Relaxed structures from a DFT study of these cases:
- the reaction MoO2Cl2 → MoO2Cl* + Cl* at a full inhibitor layer of (dimethylamino)trimethylsilane (bound by SiMe3(NMe2) → SiC5H14N* + ½ H2; 2.0 per nm²) on bare W(110)
- MoO2Cl2 adsorbed on a full inhibitor layer of (dimethylamino)trimethylsilane (bound by SiMe3(NMe2) → SiC5H14N* + ½ H2; 2.0 per nm²), less one molecule per cell, on bare W(110)
- MoO2Cl2 adsorbed on a full inhibitor layer of (dimethylamino)trimethylsilane (bound by SiMe3(NMe2) → SiC5H14N* + ½ H2; 2.0 per nm²) on bare W(110)

They can include metastable forms and reference structures, such as a clean host or a free molecule. Learned potentials proposed many of the starting structures, and made any amorphous part.

A slab (C15Cl2H42MoN3O2Si3W84), relaxed in r2SCAN+rVV10 with the first 42 atoms held:
152
Lattice="12.9382 0 0 -5.9863 11.47 0 0 0 25" pbc="T T F"
W 3.862 0.273 6
W 11.586 0.819 6
W 6.373 1.365 6
W 1.159 1.912 6
W 8.883 2.458 6
W 3.669 3.004 6
W -1.545 3.55 6
W 6.179 4.096 6
W 0.965 4.643 6
W 8.69 5.189 6
W 3.476 5.735 6
W -1.738 6.281 6
W 5.986 6.827 6
W 0.772 7.374 6
W 8.497 7.92 6
W 3.283 8.466 6
W -1.931 9.012 6
W 5.793 9.558 6
W 0.579 10.104 6
W -4.635 10.651 6
W 3.09 11.197 6
W 0 0 8.235
W 7.724 0.546 8.235
W 2.51 1.092 8.235
W 10.235 1.639 8.235
W 5.021 2.185 8.235
W -0.193 2.731 8.235
W 7.531 3.277 8.235
W 2.317 3.823 8.235
W 10.042 4.37 8.235
W 4.828 4.916 8.235
W -0.386 5.462 8.235
W 7.338 6.008 8.235
W 2.124 6.554 8.235
W -3.09 7.101 8.235
W 4.635 7.647 8.235
W -0.579 8.193 8.235
W 7.145 8.739 8.235
W 1.931 9.285 8.235
W -3.283 9.832 8.235
W 4.441 10.378 8.235
W -0.772 10.924 8.235
W -1.778 6.285 10.425
W 5.808 9.548 10.445
W 3.87 0.27 10.471
W 11.606 0.844 10.494
W 6.377 1.378 10.468
W 1.175 1.921 10.503
W 8.892 2.472 10.496
W 3.677 2.979 10.472
W -1.551 3.554 10.47
W 6.188 4.114 10.488
W 0.957 4.617 10.481
W 8.66 5.179 10.48
W 3.471 5.717 10.469
W 5.965 6.816 10.476
W 0.778 7.392 10.488
W 8.476 7.908 10.474
W 3.276 8.465 10.476
W -1.926 9.024 10.456
W 0.587 10.11 10.49
W -4.619 10.669 10.476
W 3.08 11.191 10.47
W -0.477 5.484 12.505
W 0.026 0.003 12.613
W 10.261 1.604 12.614
W 5.083 2.145 12.581
W 4.793 4.954 12.647
W -3.128 7.091 12.56
W 4.579 7.662 12.599
W 7.132 8.754 12.591
W -3.259 9.801 12.601
W 4.425 10.346 12.595
W -0.712 10.889 12.601
W 7.775 0.526 12.686
W 7.564 3.259 12.682
W 2.357 3.763 12.679
W 2.081 6.577 12.669
W -0.572 8.201 12.654
W 2.542 1.061 12.757
W 9.999 4.373 12.777
W 7.295 6.035 12.757
W 1.933 9.307 12.814
W -0.146 2.721 12.961
O 0.401 6.742 13.951
O -1.264 4.387 14.057
C 9.477 0.256 14.334
H 4.248 10.85 14.5
Mo 0.782 4.718 14.564
C 8.948 3.787 14.668
H 10.078 1.094 14.785
H 7.886 3.404 14.777
H 6.595 10.529 14.82
Cl 3.324 4.672 14.917
H -2.455 7.193 14.858
H -3.668 10.021 14.879
H -1.977 10.566 15.138
N 2.572 0.647 15.152
H 4.464 1.597 15.189
C 0.232 2.484 15.168
H 9.533 3.025 15.201
N 7.376 6.194 15.164
H 8.208 8.144 15.17
N 1.982 9.353 15.237
H 6.433 8.071 15.273
H 6.07 0.497 15.437
H 3.981 8.643 15.422
C -3.016 10.727 15.431
H 6.096 4.534 15.539
H 5.307 6.113 15.487
H 2.727 7.387 15.467
H -0.118 9.58 15.464
C 7.368 7.603 15.606
H -0.71 2.675 15.705
H 0.97 3.178 15.712
Si 8.885 5.341 15.702
Si 2.382 11.069 15.701
C 3.568 1.525 15.814
C 6.198 5.582 15.82
C -2.665 6.583 15.756
H 0.491 7.947 15.788
C 2.982 8.397 15.79
C 6.807 10.964 15.813
Si 0.96 0.977 15.913
H 3.174 2.527 15.943
C 0.694 9.008 15.909
H -1.729 6.077 16.007
C 6.864 0.581 16.173
H 7.135 1.64 16.226
H 5.846 11.276 16.229
H 7.193 10.155 16.439
H -3.116 10.475 16.499
H -2.878 7.292 16.564
H 7.414 7.676 16.703
H 3.851 1.123 16.794
Cl 0.63 5.418 16.928
H 6.271 5.668 16.91
H 2.972 8.412 16.885
H 0.754 9.217 16.985
H 6.498 0.27 17.156
H 4.285 10.419 17.254
C 3.373 11.013 17.298
C 8.705 4.817 17.499
H 9.634 0.568 17.572
H 7.962 4.031 17.647
C 1.241 1.24 17.752
H 9.675 4.427 17.825
H 1.725 2.193 17.973
H 2.761 10.619 18.115
H 1.822 0.442 18.223
H 0.264 1.259 18.243
H 8.46 5.65 18.164

A slab (C15Cl2H42MoN3O2Si3W84), relaxed in r2SCAN+rVV10 with the first 42 atoms held:
152
Lattice="12.9382 0 0 -5.9863 11.47 0 0 0 25" pbc="T T F"
W 3.862 0.273 6
W 11.586 0.819 6
W 6.373 1.365 6
W 1.159 1.912 6
W 8.883 2.458 6
W 3.669 3.004 6
W -1.545 3.55 6
W 6.179 4.096 6
W 0.965 4.643 6
W 8.69 5.189 6
W 3.476 5.735 6
W -1.738 6.281 6
W 5.986 6.827 6
W 0.772 7.374 6
W 8.497 7.92 6
W 3.283 8.466 6
W -1.931 9.012 6
W 5.793 9.558 6
W 0.579 10.104 6
W -4.635 10.651 6
W 3.09 11.197 6
W 0 0 8.235
W 7.724 0.546 8.235
W 2.51 1.092 8.235
W 10.235 1.639 8.235
W 5.021 2.185 8.235
W -0.193 2.731 8.235
W 7.531 3.277 8.235
W 2.317 3.823 8.235
W 10.042 4.37 8.235
W 4.828 4.916 8.235
W -0.386 5.462 8.235
W 7.338 6.008 8.235
W 2.124 6.554 8.235
W -3.09 7.101 8.235
W 4.635 7.647 8.235
W -0.579 8.193 8.235
W 7.145 8.739 8.235
W 1.931 9.285 8.235
W -3.283 9.832 8.235
W 4.441 10.378 8.235
W -0.772 10.924 8.235
W 5.803 9.549 10.441
W 3.87 0.274 10.469
W 11.592 0.825 10.472
W 6.376 1.382 10.462
W 1.165 1.917 10.478
W 8.893 2.462 10.486
W 3.665 2.988 10.484
W -1.525 3.58 10.48
W 6.181 4.106 10.479
W 0.96 4.633 10.485
W 8.687 5.188 10.485
W 3.462 5.716 10.475
W -1.755 6.277 10.464
W 5.974 6.823 10.463
W 0.762 7.366 10.49
W 8.48 7.905 10.474
W 3.278 8.468 10.47
W -1.94 9.011 10.458
W 0.588 10.112 10.477
W -4.628 10.665 10.474
W 3.078 11.189 10.474
W 0.016 -0.001 12.619
W 10.292 1.655 12.616
W 5.086 2.172 12.624
W 4.781 4.893 12.626
W 2.128 6.548 12.605
W -3.14 7.094 12.643
W 4.584 7.663 12.592
W -0.597 8.213 12.585
W 7.109 8.766 12.599
W -3.284 9.807 12.597
W 4.427 10.344 12.611
W -0.717 10.921 12.576
W 7.791 0.528 12.674
W 2.554 1.042 12.729
W -0.174 2.704 12.659
W 7.566 3.257 12.671
W 2.305 3.809 12.688
W 9.995 4.391 12.704
W 7.267 6.051 12.709
W -0.437 5.51 12.826
W 1.881 9.251 12.8
C 9.475 0.266 14.301
H 4.332 10.918 14.458
C 8.948 3.893 14.647
H 10.032 1.139 14.749
C 1.06 3.102 14.71
H -0.021 3.386 14.732
H 7.933 3.378 14.737
H -3.273 7.638 14.734
O -0.271 5.589 14.75
H 4.831 1.147 14.941
H 1.709 3.995 14.874
H -2.297 10.354 15.021
H 6.613 11.292 14.974
N 2.755 0.785 15.065
H 5.002 5.581 15.1
N 7.065 6.088 15.068
H 7.55 8.163 15.135
H 9.573 3.194 15.218
N 1.763 9.444 15.164
H -4.069 10.316 15.181
H 5.824 7.782 15.293
H -0.137 8.5 15.272
H -0.18 10.284 15.262
H 6.102 4.211 15.393
H 1.939 7.354 15.359
H 3.867 2.556 15.458
H -2.065 6.592 15.546
H 3.468 8.22 15.521
C -3.162 10.844 15.492
C 3.972 1.473 15.554
C 5.943 5.27 15.59
Si 8.664 5.443 15.647
C -3.107 6.895 15.555
C 6.832 7.46 15.573
C 0.355 9.411 15.636
H 6.667 1.226 15.725
Si 2.517 11.014 15.731
C -0.134 0.463 15.849
Si 1.328 1.617 15.798
C 2.41 8.248 15.774
H 11.911 1.068 16.021
Mo 0.112 4.886 16.434
C 7.313 0.769 16.471
H -3.246 7.513 16.451
H 4.179 1.218 16.599
H -3.048 10.753 16.58
H 5.811 5.429 16.668
H 6.921 7.501 16.668
H 0.309 9.386 16.732
H 6.93 11.255 16.702
H 4.54 9.945 16.768
H 7.932 1.563 16.903
H 2.274 8.227 16.859
O -0.921 3.697 17.035
Cl 2.368 5.132 17.093
C 3.725 10.593 17.098
H 6.71 0.346 17.277
H 10.154 0.051 17.468
C 8.535 4.987 17.458
C 1.744 1.852 17.609
H 7.869 4.139 17.632
H 2.543 2.562 17.809
H 9.535 4.701 17.801
Cl -0.452 6.721 17.779
H 3.227 10.108 17.941
H 2.022 0.882 18.035
H 0.855 2.193 18.143
H 8.204 5.818 18.086

A slab (C15Cl2H42MoN3O2Si3W84), relaxed in r2SCAN+rVV10 with the first 42 atoms held:
152
Lattice="12.9382 0 0 -5.9863 11.47 0 0 0 25" pbc="T T F"
W 3.862 0.273 6
W 11.586 0.819 6
W 6.373 1.365 6
W 1.159 1.912 6
W 8.883 2.458 6
W 3.669 3.004 6
W -1.545 3.55 6
W 6.179 4.096 6
W 0.965 4.643 6
W 8.69 5.189 6
W 3.476 5.735 6
W -1.738 6.281 6
W 5.986 6.827 6
W 0.772 7.374 6
W 8.497 7.92 6
W 3.283 8.466 6
W -1.931 9.012 6
W 5.793 9.558 6
W 0.579 10.104 6
W -4.635 10.651 6
W 3.09 11.197 6
W 0 0 8.235
W 7.724 0.546 8.235
W 2.51 1.092 8.235
W 10.235 1.639 8.235
W 5.021 2.185 8.235
W -0.193 2.731 8.235
W 7.531 3.277 8.235
W 2.317 3.823 8.235
W 10.042 4.37 8.235
W 4.828 4.916 8.235
W -0.386 5.462 8.235
W 7.338 6.008 8.235
W 2.124 6.554 8.235
W -3.09 7.101 8.235
W 4.635 7.647 8.235
W -0.579 8.193 8.235
W 7.145 8.739 8.235
W 1.931 9.285 8.235
W -3.283 9.832 8.235
W 4.441 10.378 8.235
W -0.772 10.924 8.235
W 5.803 9.549 10.442
W 3.87 0.274 10.47
W 11.592 0.825 10.472
W 6.376 1.382 10.462
W 1.165 1.916 10.478
W 8.893 2.462 10.487
W 3.665 2.988 10.484
W -1.526 3.58 10.48
W 6.181 4.106 10.479
W 0.96 4.633 10.484
W 8.687 5.188 10.485
W 3.462 5.715 10.475
W -1.754 6.277 10.464
W 5.974 6.824 10.463
W 0.762 7.366 10.491
W 8.48 7.905 10.474
W 3.278 8.468 10.47
W -1.939 9.012 10.459
W 0.589 10.112 10.478
W -4.629 10.665 10.474
W 3.078 11.188 10.475
W 0.016 -0.001 12.62
W 10.292 1.655 12.617
W 5.086 2.171 12.625
W 4.781 4.892 12.627
W 2.129 6.547 12.605
W -3.14 7.094 12.642
W 4.585 7.663 12.592
W -0.597 8.212 12.586
W 7.109 8.766 12.599
W -3.284 9.805 12.597
W 4.427 10.345 12.612
W -0.716 10.921 12.576
W 7.79 0.528 12.674
W 2.556 1.041 12.729
W -0.175 2.705 12.658
W 7.566 3.257 12.671
W 2.305 3.808 12.688
W 9.996 4.392 12.705
W 7.268 6.052 12.709
W -0.435 5.51 12.826
W 1.881 9.251 12.8
C 9.469 0.267 14.302
H 4.323 10.916 14.461
C 8.949 3.891 14.647
C 1.055 3.091 14.705
H -0.025 3.38 14.732
H 7.935 3.373 14.735
H -3.278 7.633 14.744
H 10.027 1.139 14.75
O -0.271 5.586 14.75
H 1.704 3.982 14.88
H 6.611 11.266 14.945
H 4.828 1.139 14.958
H -2.292 10.352 15.025
N 2.752 0.778 15.063
H 5 5.57 15.086
N 7.061 6.083 15.068
H 7.546 8.157 15.145
H 9.576 3.193 15.217
N 1.763 9.441 15.163
H -4.064 10.305 15.169
H 5.82 7.775 15.295
H -0.129 8.482 15.269
H -0.186 10.266 15.263
H 6.102 4.204 15.39
H 1.955 7.353 15.36
H 3.86 2.552 15.455
H 3.478 8.231 15.518
C -3.163 10.836 15.489
C 3.964 1.469 15.559
C 5.939 5.263 15.584
Si 8.66 5.438 15.65
H -2.07 6.588 15.554
C -3.112 6.891 15.565
C 6.826 7.453 15.578
C 0.356 9.396 15.635
H 6.692 1.266 15.706
Si 2.507 11.017 15.731
C -0.141 0.44 15.82
Si 1.317 1.602 15.787
C 2.42 8.251 15.773
H 11.9 1.038 15.993
Mo 0.105 4.886 16.435
C 7.296 0.77 16.464
H -3.25 7.506 16.463
H 4.159 1.223 16.609
H -3.059 10.744 16.578
H 5.798 5.423 16.66
H 6.911 7.489 16.674
H 0.31 9.368 16.732
H 6.923 11.228 16.671
H 4.525 9.953 16.783
H 2.286 8.229 16.859
H 7.91 1.534 16.953
O -0.934 3.698 17.031
Cl 2.363 5.123 17.093
C 3.709 10.603 17.104
H 6.647 0.334 17.226
H 10.137 0.064 17.472
C 8.525 4.976 17.459
C 1.716 1.834 17.602
H 7.861 4.125 17.626
H 2.502 2.555 17.81
H 9.524 4.691 17.806
Cl -0.455 6.719 17.782
H 3.208 10.124 17.949
H 2.006 0.867 18.027
H 0.817 2.159 18.13
H 8.19 5.803 18.089

A slab (C15Cl2H42MoN3O2Si3W84), relaxed in r2SCAN+rVV10 with the first 42 atoms held:
152
Lattice="12.9382 0 0 -5.9863 11.47 0 0 0 25" pbc="T T F"
W 3.862 0.273 6
W 11.586 0.819 6
W 6.373 1.365 6
W 1.159 1.912 6
W 8.883 2.458 6
W 3.669 3.004 6
W -1.545 3.55 6
W 6.179 4.096 6
W 0.965 4.643 6
W 8.69 5.189 6
W 3.476 5.735 6
W -1.738 6.281 6
W 5.986 6.827 6
W 0.772 7.374 6
W 8.497 7.92 6
W 3.283 8.466 6
W -1.931 9.012 6
W 5.793 9.558 6
W 0.579 10.104 6
W -4.635 10.651 6
W 3.09 11.197 6
W 0 0 8.235
W 7.724 0.546 8.235
W 2.51 1.092 8.235
W 10.235 1.639 8.235
W 5.021 2.185 8.235
W -0.193 2.731 8.235
W 7.531 3.277 8.235
W 2.317 3.823 8.235
W 10.042 4.37 8.235
W 4.828 4.916 8.235
W -0.386 5.462 8.235
W 7.338 6.008 8.235
W 2.124 6.554 8.235
W -3.09 7.101 8.235
W 4.635 7.647 8.235
W -0.579 8.193 8.235
W 7.145 8.739 8.235
W 1.931 9.285 8.235
W -3.283 9.832 8.235
W 4.441 10.378 8.235
W -0.772 10.924 8.235
W 5.801 9.547 10.437
W 3.864 0.275 10.484
W 11.59 0.82 10.469
W 6.371 1.382 10.461
W 1.168 1.914 10.476
W 8.89 2.46 10.484
W 3.66 2.983 10.492
W -1.531 3.576 10.468
W 6.184 4.108 10.477
W 0.961 4.634 10.477
W 8.689 5.187 10.487
W 3.467 5.722 10.466
W -1.749 6.271 10.47
W 5.977 6.823 10.461
W 0.764 7.368 10.492
W 8.484 7.904 10.474
W 3.278 8.469 10.471
W -1.941 9.01 10.463
W 0.585 10.113 10.481
W -4.626 10.67 10.484
W 3.073 11.188 10.474
W 10.29 1.647 12.613
W 5.094 2.175 12.621
W -0.189 2.694 12.626
W 4.799 4.896 12.622
W 2.134 6.542 12.604
W -3.132 7.083 12.649
W 4.585 7.661 12.592
W -0.593 8.213 12.587
W 7.105 8.758 12.593
W -3.288 9.804 12.601
W 4.425 10.341 12.612
W -0.733 10.931 12.582
W 6.952 11.445 12.615
W 7.785 0.524 12.674
W 7.575 3.256 12.671
W 2.345 3.817 12.659
W 10.007 4.383 12.703
W 7.274 6.048 12.716
W 2.531 1.065 12.828
W -0.405 5.481 12.8
W 1.874 9.249 12.806
C 9.474 0.265 14.299
C 1.298 2.79 14.479
H 4.317 10.902 14.463
H 0.188 3.046 14.605
H 10.044 1.131 14.743
H 7.956 3.356 14.741
C 8.966 3.881 14.653
H -3.362 7.626 14.714
H 1.81 3.724 14.841
O -0.166 5.577 14.767
H -2.458 9.961 14.915
H 6.581 11.209 15.035
N 2.799 0.466 15.123
H 4.897 0.564 15.079
H 5.014 5.554 15.113
N 7.074 6.07 15.084
H 9.602 3.185 15.214
H 7.541 8.146 15.162
N 1.811 9.432 15.181
H -4.223 10.1 15.198
H 5.824 7.752 15.327
H -0.013 8.364 15.335
H -0.186 10.131 15.332
H 6.118 4.188 15.397
H -2.064 6.603 15.422
H 2.129 7.356 15.364
H 4.116 2.09 15.492
C -3.108 6.887 15.518
H 3.599 8.322 15.489
C -3.248 10.51 15.465
C 4.069 1.007 15.641
C 5.956 5.244 15.602
C 6.834 7.436 15.601
H 6.687 1.291 15.684
Si 8.675 5.426 15.652
C 0.422 9.305 15.693
Si 2.505 11.036 15.73
Si 1.427 1.429 15.756
C 2.548 8.28 15.77
C -0.108 0.388 15.886
H 11.99 1.065 16.058
C 7.284 0.791 16.444
H -3.185 7.499 16.425
Mo -0.038 5.051 16.506
H -3.064 10.339 16.535
H 4.188 0.78 16.707
H 5.827 5.397 16.681
H 6.928 7.469 16.696
H 0.409 9.28 16.79
H 4.528 10.028 16.838
H 6.93 11.207 16.762
H 7.902 1.551 16.934
O -0.871 3.638 16.931
H 2.443 8.253 16.859
Cl 2.212 5.181 17.107
C 3.699 10.674 17.129
H 6.634 0.358 17.207
H 10.107 0.151 17.476
C 1.851 1.863 17.521
C 8.561 4.985 17.468
H 2.688 2.547 17.637
H 7.884 4.148 17.652
H 9.558 4.685 17.807
H 2.088 0.931 18.046
H 0.985 2.305 18.017
Cl -0.672 6.739 17.965
H 3.193 10.212 17.981
H 8.248 5.824 18.095

A slab (C15Cl2H42MoN3O2Si3W84, net moment 1.3 μB), relaxed in r2SCAN+rVV10 with the first 42 atoms held:
152
Lattice="12.9382 0 0 -5.9863 11.47 0 0 0 25" pbc="T T F"
W 3.862 0.273 6
W 11.586 0.819 6
W 6.373 1.365 6
W 1.159 1.912 6
W 8.883 2.458 6
W 3.669 3.004 6
W -1.545 3.55 6
W 6.179 4.096 6
W 0.965 4.643 6
W 8.69 5.189 6
W 3.476 5.735 6
W -1.738 6.281 6
W 5.986 6.827 6
W 0.772 7.374 6
W 8.497 7.92 6
W 3.283 8.466 6
W -1.931 9.012 6
W 5.793 9.558 6
W 0.579 10.104 6
W -4.635 10.651 6
W 3.09 11.197 6
W 0 0 8.235
W 7.724 0.546 8.235
W 2.51 1.092 8.235
W 10.235 1.639 8.235
W 5.021 2.185 8.235
W -0.193 2.731 8.235
W 7.531 3.277 8.235
W 2.317 3.823 8.235
W 10.042 4.37 8.235
W 4.828 4.916 8.235
W -0.386 5.462 8.235
W 7.338 6.008 8.235
W 2.124 6.554 8.235
W -3.09 7.101 8.235
W 4.635 7.647 8.235
W -0.579 8.193 8.235
W 7.145 8.739 8.235
W 1.931 9.285 8.235
W -3.283 9.832 8.235
W 4.441 10.378 8.235
W -0.772 10.924 8.235
W 5.801 9.547 10.437
W 3.864 0.275 10.484
W 11.589 0.82 10.469
W 6.37 1.383 10.462
W 1.168 1.913 10.476
W 8.89 2.46 10.484
W 3.659 2.982 10.493
W -1.531 3.58 10.471
W 6.184 4.108 10.478
W 0.961 4.634 10.477
W 8.689 5.186 10.487
W 3.468 5.724 10.466
W -1.75 6.271 10.469
W 5.977 6.823 10.462
W 0.762 7.364 10.493
W 8.484 7.903 10.475
W 3.277 8.468 10.471
W -1.942 9.011 10.462
W 0.585 10.112 10.481
W -4.625 10.67 10.485
W 3.073 11.188 10.473
W 10.289 1.646 12.612
W 5.095 2.176 12.623
W -0.19 2.694 12.623
W 4.8 4.897 12.621
W 2.134 6.544 12.602
W -3.129 7.083 12.644
W 4.585 7.661 12.592
W -0.598 8.212 12.583
W 7.106 8.755 12.594
W -3.289 9.803 12.6
W 4.423 10.34 12.611
W -0.735 10.933 12.582
W 6.95 11.441 12.616
W 7.783 0.524 12.674
W 7.575 3.255 12.671
W 2.349 3.818 12.654
W 10.006 4.386 12.701
W 7.276 6.049 12.717
W 2.53 1.068 12.833
W -0.402 5.481 12.838
W 1.87 9.251 12.804
C 9.471 0.263 14.297
C 1.318 2.749 14.451
H 4.315 10.899 14.459
H 0.213 3.026 14.594
H 10.039 1.13 14.743
H 7.956 3.341 14.738
C 8.961 3.874 14.652
H -3.359 7.603 14.75
H 1.839 3.672 14.826
O -0.173 5.559 14.768
H -2.399 9.96 14.958
H 6.587 11.168 14.992
N 2.812 0.45 15.13
H 4.908 0.605 15.091
H 5.005 5.551 15.098
N 7.066 6.063 15.084
H 9.601 3.179 15.211
H 7.542 8.136 15.173
N 1.795 9.435 15.177
H -4.173 10.065 15.166
H 5.822 7.75 15.325
H -0.05 8.4 15.315
H -0.187 10.171 15.317
H 6.104 4.182 15.388
H 2.071 7.354 15.356
H 4.085 2.104 15.519
H -2.073 6.573 15.45
H 3.56 8.289 15.495
C -3.216 10.495 15.475
C 5.943 5.239 15.593
C -3.114 6.865 15.554
C 6.829 7.428 15.605
C 4.067 1.019 15.656
H 6.703 1.297 15.705
Si 1.424 1.396 15.74
Si 8.66 5.409 15.663
C 0.402 9.331 15.68
Si 2.509 11.029 15.731
C -0.105 0.345 15.847
C 2.507 8.268 15.767
H 11.987 1.013 16.026
C 7.301 0.789 16.459
H -3.187 7.468 16.467
Mo -0.078 5.082 16.556
H -3.079 10.33 16.553
H 4.188 0.786 16.721
H 5.805 5.39 16.671
H 6.915 7.456 16.701
H 6.936 11.153 16.716
H 0.381 9.302 16.777
H 4.529 9.992 16.812
H 7.928 1.543 16.949
O -0.909 3.649 16.931
H 2.393 8.239 16.856
Cl 2.214 5.165 17.035
C 3.709 10.645 17.117
H 6.652 0.358 17.224
H 10.131 0.114 17.469
C 1.802 1.844 17.512
C 8.522 4.952 17.474
H 2.633 2.532 17.645
H 7.835 4.12 17.642
H 9.512 4.638 17.82
H 2.029 0.915 18.047
H 0.921 2.284 17.98
Cl -0.643 6.806 18.014
H 3.205 10.18 17.968
H 8.21 5.788 18.105

A slab (C15Cl2H42MoN3O2Si3W84), relaxed in r2SCAN+rVV10 with the first 42 atoms held:
152
Lattice="12.9382 0 0 -5.9863 11.47 0 0 0 25" pbc="T T F"
W 3.862 0.273 6
W 11.586 0.819 6
W 6.373 1.365 6
W 1.159 1.912 6
W 8.883 2.458 6
W 3.669 3.004 6
W -1.545 3.55 6
W 6.179 4.096 6
W 0.965 4.643 6
W 8.69 5.189 6
W 3.476 5.735 6
W -1.738 6.281 6
W 5.986 6.827 6
W 0.772 7.374 6
W 8.497 7.92 6
W 3.283 8.466 6
W -1.931 9.012 6
W 5.793 9.558 6
W 0.579 10.104 6
W -4.635 10.651 6
W 3.09 11.197 6
W 0 0 8.235
W 7.724 0.546 8.235
W 2.51 1.092 8.235
W 10.235 1.639 8.235
W 5.021 2.185 8.235
W -0.193 2.731 8.235
W 7.531 3.277 8.235
W 2.317 3.823 8.235
W 10.042 4.37 8.235
W 4.828 4.916 8.235
W -0.386 5.462 8.235
W 7.338 6.008 8.235
W 2.124 6.554 8.235
W -3.09 7.101 8.235
W 4.635 7.647 8.235
W -0.579 8.193 8.235
W 7.145 8.739 8.235
W 1.931 9.285 8.235
W -3.283 9.832 8.235
W 4.441 10.378 8.235
W -0.772 10.924 8.235
W 6.38 1.365 10.448
W -1.771 6.285 10.428
W 5.806 9.545 10.441
W 3.867 0.276 10.489
W 11.6 0.84 10.489
W 1.174 1.918 10.519
W 8.889 2.47 10.492
W 3.672 2.983 10.487
W -1.552 3.551 10.467
W 6.181 4.109 10.485
W 0.95 4.624 10.48
W 8.663 5.181 10.467
W 3.463 5.717 10.479
W 5.972 6.824 10.464
W 0.781 7.396 10.491
W 8.484 7.909 10.472
W 3.274 8.457 10.483
W -1.925 9.03 10.46
W 0.583 10.106 10.493
W -4.62 10.67 10.475
W 3.079 11.184 10.467
W -0.457 5.492 12.502
W 10.256 1.591 12.605
W 5.056 2.134 12.617
W 4.847 4.982 12.606
W -3.118 7.086 12.551
W 4.583 7.642 12.619
W 7.13 8.736 12.578
W -3.256 9.8 12.616
W 4.416 10.334 12.585
W -0.725 10.903 12.621
W -5.972 11.46 12.616
W 7.761 0.516 12.665
W 7.586 3.265 12.657
W 2.276 3.811 12.742
W 2.109 6.575 12.708
W -0.57 8.193 12.669
W 2.49 1.029 12.763
W 9.997 4.387 12.764
W 7.317 6.022 12.759
W 1.926 9.294 12.832
W -0.177 2.673 12.952
O -1.235 4.323 14.015
O 0.404 6.714 13.991
C 9.427 0.268 14.313
Cl 4.144 3.587 14.466
H 4.159 10.841 14.491
Mo 0.716 4.677 14.619
C 8.959 3.753 14.656
H 10.051 1.095 14.755
H 7.904 3.344 14.751
H 6.536 10.434 14.797
H -3.854 9.998 14.887
H -2.371 7.041 15.038
C 0.144 2.452 15.191
H 9.555 2.984 15.168
N 7.393 6.164 15.198
H 8.277 8.086 15.218
H 5.928 0.372 15.286
H 6.501 8.063 15.292
N 2.022 9.384 15.258
H -2.174 10.464 15.298
N 2.409 0.567 15.397
H 5.294 5.996 15.403
H 3.002 7.518 15.466
H 4.091 8.912 15.471
H -0.091 9.402 15.487
C 7.416 7.571 15.642
C -3.225 10.619 15.551
H -0.778 2.726 15.731
H 0.974 3.074 15.687
H 6.18 4.493 15.682
Si 8.864 5.259 15.749
Si 2.291 11.131 15.67
H 4.329 1.346 15.787
C 6.199 5.568 15.842
C 3.121 8.545 15.814
C 6.615 10.898 15.796
C -2.621 6.423 15.912
H 0.687 7.856 15.857
C 0.779 8.935 15.948
C 6.686 0.543 16.049
Si 0.75 0.91 15.992
H 6.864 1.622 16.071
H -1.727 5.836 16.145
H 5.606 11.2 16.082
C 3.349 1.328 16.251
H 3.008 2.353 16.393
Cl 1.996 5.258 16.544
H 6.938 10.116 16.489
H -3.39 10.256 16.579
H 7.445 7.641 16.74
H -2.8 7.098 16.756
H 6.202 5.768 16.92
H 3.09 8.543 16.909
H 6.311 0.234 17.029
H 0.819 9.189 17.016
H 3.437 0.857 17.238
C 3.197 11.226 17.318
H 4.146 10.695 17.365
H 9.375 0.811 17.543
C 8.595 4.667 17.517
H 7.815 3.907 17.604
C 0.806 1.173 17.855
H 9.531 4.221 17.868
H 1.293 2.107 18.144
H 2.562 10.841 18.122
H -0.225 1.214 18.221
H 8.353 5.481 18.206
H 1.299 0.353 18.385
